Relaxed crystal structures

In2O3 (Pbcn), relaxed in r2SCANh:
{"group": "Pbcn", "cell": {"a": 7.949, "b": 5.495, "c": 5.591}, "sites": [["In", "8d", 0.1146, 0.2475, 0.029], ["O", "4c", 0, 0.9571, 0.25], ["O", "8d", 0.151, 0.3905, 0.3955]]}

InTaO3 (Fd-3m), relaxed in r2SCANh:
{"group": "Fd-3m", "origin": 2, "cell": {"a": 10.563}, "sites": [["Ta", "16c", 0, 0, 0], ["In", "16d", 0.5, 0.5, 0.5], ["O", "48f", 0.3127, 0.125, 0.125]]}

BiInO3 (Pnma), relaxed in r2SCANh:
{"group": "Pnma", "cell": {"a": 6.025, "b": 8.102, "c": 5.577}, "sites": [["Bi", "4c", 0.0395, 0.25, 0.4878], ["In", "4a", 0, 0, 0], ["O", "4c", 0.4559, 0.25, 0.6335], ["O", "8d", 0.1841, 0.5577, 0.6692]]}

In2Po2O7 (Fd-3m), relaxed in r2SCANh:
{"group": "Fd-3m", "origin": 2, "cell": {"a": 10.539}, "sites": [["In", "16c", 0, 0, 0], ["Po", "16d", 0.5, 0.5, 0.5], ["O", "48f", 0.3554, 0.125, 0.125], ["O", "8b", 0.375, 0.375, 0.375]]}

InNbO4 (P2/c), relaxed in r2SCANh:
{"group": "P2/c", "cell": {"a": 4.845, "b": 5.777, "c": 5.138, "beta": 91.04}, "sites": [["In", "2f", 0.5, 0.6812, 0.25], ["Nb", "2e", 0, 0.1783, 0.25], ["O", "4g", 0.2147, 0.8971, 0.4385], ["O", "4g", 0.2597, 0.381, 0.4014]]}

InNbO3 (R-3), relaxed in r2SCANh:
{"group": "R-3", "cell": {"a": 5.281, "c": 22.071}, "sites": [["In", "6c", 0, 0, 0.3855], ["Nb", "6c", 0, 0, 0.1582], ["O", "18f", 0.3306, 0.0392, 0.216]]}

BiInO3 (Pnma), relaxed in HSEsol:
{"group": "Pnma", "cell": {"a": 5.987, "b": 8.026, "c": 5.538}, "sites": [["Bi", "4c", 0.0421, 0.25, 0.4875], ["In", "4a", 0, 0, 0], ["O", "4c", 0.455, 0.25, 0.6346], ["O", "8d", 0.1834, 0.5574, 0.6686]]}

BiInO3 (Pbam), no spin, relaxed in r2SCANh:
{"group": "Pbam", "cell": {"a": 5.852, "b": 11.909, "c": 8.149}, "sites": [["Bi", "4g", 0.6845, 0.1163, 0], ["Bi", "4h", 0.6906, 0.126, 0.5], ["In", "8i", 0.2384, 0.1262, 0.2467], ["O", "4g", 0.3232, 0.178, 0], ["O", "4h", 0.3318, 0.0818, 0.5], ["O", "8i", 0.0639, 0.2774, 0.2969], ["O", "4f", 0, 0.5, 0.1738], ["O", "4e", 0, 0, 0.2014]]}

InSbO3 (Pnma), relaxed in r2SCANh:
{"group": "Pnma", "cell": {"a": 6.141, "b": 7.987, "c": 5.444}, "sites": [["Sb", "4c", 0.0138, 0.25, 0.4822], ["In", "4a", 0, 0, 0], ["O", "4c", 0.4561, 0.25, 0.6575], ["O", "8d", 0.1818, 0.5631, 0.6431]]}
